Relaxed structures from a DFT study of B2H6 adsorbed on amorphous HfO2 with 6.7 OH per nm²

They can include metastable forms and reference structures, such as a clean host or a free molecule. Learned potentials proposed many of the starting structures, and made any amorphous part.

A slab (B2H20Hf28O63), relaxed in r2SCAN+rVV10 with the first 49 atoms held:
113
Lattice="11.0452 0 0 -0.3012 10.8186 0 0 0 34" pbc="T T F"
H 3.936 6.808 5
O 4.146 7.473 5.655
H 0.503 1.544 6.021
H 2.618 3.776 6.006
O 1.034 0.885 6.479
O 1.971 3.436 6.627
H 6.892 8.544 6.691
O 1.544 9.102 6.869
O 9.528 8.735 7.066
Hf 3.057 7.979 7.209
H 4.377 10.627 7.22
O 2.018 6.307 7.3
O 4.565 9.685 7.311
O 6.901 8.257 7.61
Hf -0.088 9.996 7.559
O 10.165 4.413 7.75
Hf 2.333 1.742 7.914
O 4.261 1.958 7.916
Hf 1.026 4.792 7.981
H 6.879 6.044 7.958
O 9.872 0.572 8.287
O 6.962 5.309 8.578
O 7.571 2.533 8.751
Hf 8.725 8.243 8.782
O 1.72 0.124 8.932
Hf 5.617 9.168 9.042
O 1.548 3.061 9.13
Hf 8.717 4.309 9.109
O 3.958 7.954 9.117
Hf 5.618 2.347 9.356
O 9.403 6.454 9.389
O 10.53 9.066 9.431
O 5.564 0.263 9.567
Hf 8.797 1.012 9.78
O 7.66 9.826 9.836
O 0.983 5.385 9.872
O 5.046 4.194 9.951
O 6.887 7.56 9.973
O 9.74 2.813 10.215
Hf 6.206 5.764 10.69
O 1.466 8.172 10.661
Hf 0.733 10.249 10.7
Hf -0.152 6.857 10.828
Hf 0.517 3.438 10.92
O 7.726 4.499 10.956
O 4.279 2.079 11.061
O 6.846 1.814 11.203
Hf 3.387 7.977 11.179
O 5.192 9.052 11.168
O 9.959 0.164 11.259
O 0.983 1.476 11.337
O 4.176 6.113 11.33
O 2.798 10.175 11.547
Hf 5.153 0.298 11.633
O 10.294 5.04 11.592
Hf 7.381 8.7 11.75
Hf 4.029 4.003 11.77
O 9.404 8.092 11.791
O 2.092 3.878 12.159
O 6.733 6.885 12.47
O 6.687 10.462 12.502
Hf 7.485 3.125 12.6
O 5.777 4.239 12.613
O 0.45 9.903 12.727
O 0.389 6.871 12.917
Hf 10.787 1.062 12.986
O -0.069 3.155 13.206
O 3.019 8.111 13.241
O 8.857 1.722 13.253
O 4.425 0.163 13.526
Hf 10.226 5.151 13.577
O 8.283 4.691 13.8
Hf 10.155 8.593 13.751
O 7.941 8.762 13.839
Hf 2.246 10.083 13.758
H 5.818 4.835 13.945
O 3.213 5.208 14.017
O 1.566 1.226 14.07
O 6.577 1.881 14.124
Hf 7.916 0.132 14.159
Hf 1.862 3.321 14.155
O 3.898 2.856 14.291
Hf 7.416 6.692 14.378
Hf 1.93 6.801 14.373
O 9.631 10.516 14.388
O 9.456 6.834 14.617
O 0.751 5.047 14.81
O 5.905 5.273 14.865
O 0.993 8.618 14.858
Hf 4.926 1.323 15.086
H 9.953 2.903 15.716
O 3.108 10.676 15.704
O 6.21 10.671 15.691
Hf 4.181 4.675 15.805
O 6.606 7.651 15.936
H 6.109 9.736 15.959
H 7.998 3.428 16.055
O 2.344 3.587 16.241
O 2.944 6.454 16.174
B 9.01 2.656 16.396
H 8.62 1.536 16.533
H 6.031 7.143 16.529
H 2.507 10.725 16.452
O 5.024 2.8 16.611
H 1.671 4.168 16.614
H 3.152 6.92 16.987
H 8.614 5.067 17.102
B 8.221 3.952 17.241
H 5.504 2.83 17.44
O 4.913 5.545 17.481
H 9.218 3.172 17.591
H 7.312 3.708 17.973
H 5.668 5.215 17.971

A slab (B2H20Hf28O63), relaxed in r2SCAN+rVV10 with the first 49 atoms held:
113
Lattice="11.0452 0 0 -0.3012 10.8186 0 0 0 34" pbc="T T F"
H 3.936 6.808 5
O 4.146 7.473 5.655
H 0.503 1.544 6.021
H 2.618 3.776 6.006
O 1.034 0.885 6.479
O 1.971 3.436 6.627
H 6.892 8.544 6.691
O 1.544 9.102 6.869
O 9.528 8.735 7.066
Hf 3.057 7.979 7.209
H 4.377 10.627 7.22
O 2.018 6.307 7.3
O 4.565 9.685 7.311
O 6.901 8.257 7.61
Hf -0.088 9.996 7.559
O 10.165 4.413 7.75
Hf 2.333 1.742 7.914
O 4.261 1.958 7.916
Hf 1.026 4.792 7.981
H 6.879 6.044 7.958
O 9.872 0.572 8.287
O 6.962 5.309 8.578
O 7.571 2.533 8.751
Hf 8.725 8.243 8.782
O 1.72 0.124 8.932
Hf 5.617 9.168 9.042
O 1.548 3.061 9.13
Hf 8.717 4.309 9.109
O 3.958 7.954 9.117
Hf 5.618 2.347 9.356
O 9.403 6.454 9.389
O 10.53 9.066 9.431
O 5.564 0.263 9.567
Hf 8.797 1.012 9.78
O 7.66 9.826 9.836
O 0.983 5.385 9.872
O 5.046 4.194 9.951
O 6.887 7.56 9.973
O 9.74 2.813 10.215
Hf 6.206 5.764 10.69
O 1.466 8.172 10.661
Hf 0.733 10.249 10.7
Hf -0.152 6.857 10.828
Hf 0.517 3.438 10.92
O 7.726 4.499 10.956
O 4.279 2.079 11.061
O 6.846 1.814 11.203
Hf 3.387 7.977 11.179
O 5.192 9.052 11.168
O 9.962 0.163 11.257
O 0.982 1.48 11.34
O 4.176 6.113 11.328
O 2.799 10.177 11.544
Hf 5.151 0.297 11.632
O 10.299 5.038 11.602
Hf 7.38 8.702 11.75
Hf 4.028 4.005 11.77
O 9.403 8.092 11.788
O 2.089 3.873 12.159
O 6.731 6.885 12.469
O 6.685 10.463 12.506
Hf 7.486 3.123 12.602
O 5.776 4.232 12.612
O 0.453 9.902 12.725
O 0.39 6.876 12.915
Hf 10.788 1.06 12.988
O 8.858 1.718 13.25
O -0.072 3.152 13.236
O 3.029 8.116 13.237
O 4.42 0.177 13.523
Hf 10.229 5.149 13.588
Hf 10.159 8.587 13.748
O 8.276 4.694 13.797
O 7.943 8.759 13.838
Hf 2.247 10.087 13.757
H 5.813 4.842 13.936
O 3.227 5.203 14.005
O 1.571 1.222 14.071
O 6.59 1.883 14.149
Hf 7.92 0.127 14.162
Hf 1.869 3.321 14.157
O 3.902 2.853 14.301
Hf 7.416 6.692 14.377
Hf 1.943 6.803 14.365
O 9.636 10.51 14.384
O 9.457 6.832 14.619
O 0.778 5.063 14.793
O 5.9 5.281 14.856
O 1 8.617 14.854
Hf 4.929 1.315 15.094
O 6.192 10.639 15.667
O 3.111 10.667 15.706
Hf 4.186 4.672 15.8
H 8.037 3.124 15.947
O 6.604 7.651 15.936
H 6.096 9.702 15.929
H 9.897 4.034 16.014
O 2.338 3.598 16.242
O 2.96 6.456 16.166
H 9.009 1.356 16.307
H 6.028 7.14 16.526
H 2.51 10.707 16.454
O 5.005 2.8 16.619
B 8.895 3.857 16.627
H 1.669 4.189 16.607
B 8.37 2.218 16.837
H 3.171 6.925 16.976
H 8.31 4.764 17.131
H 7.432 1.944 17.51
H 5.464 2.811 17.46
O 4.923 5.54 17.479
H 9.177 2.956 17.556
H 5.676 5.211 17.974
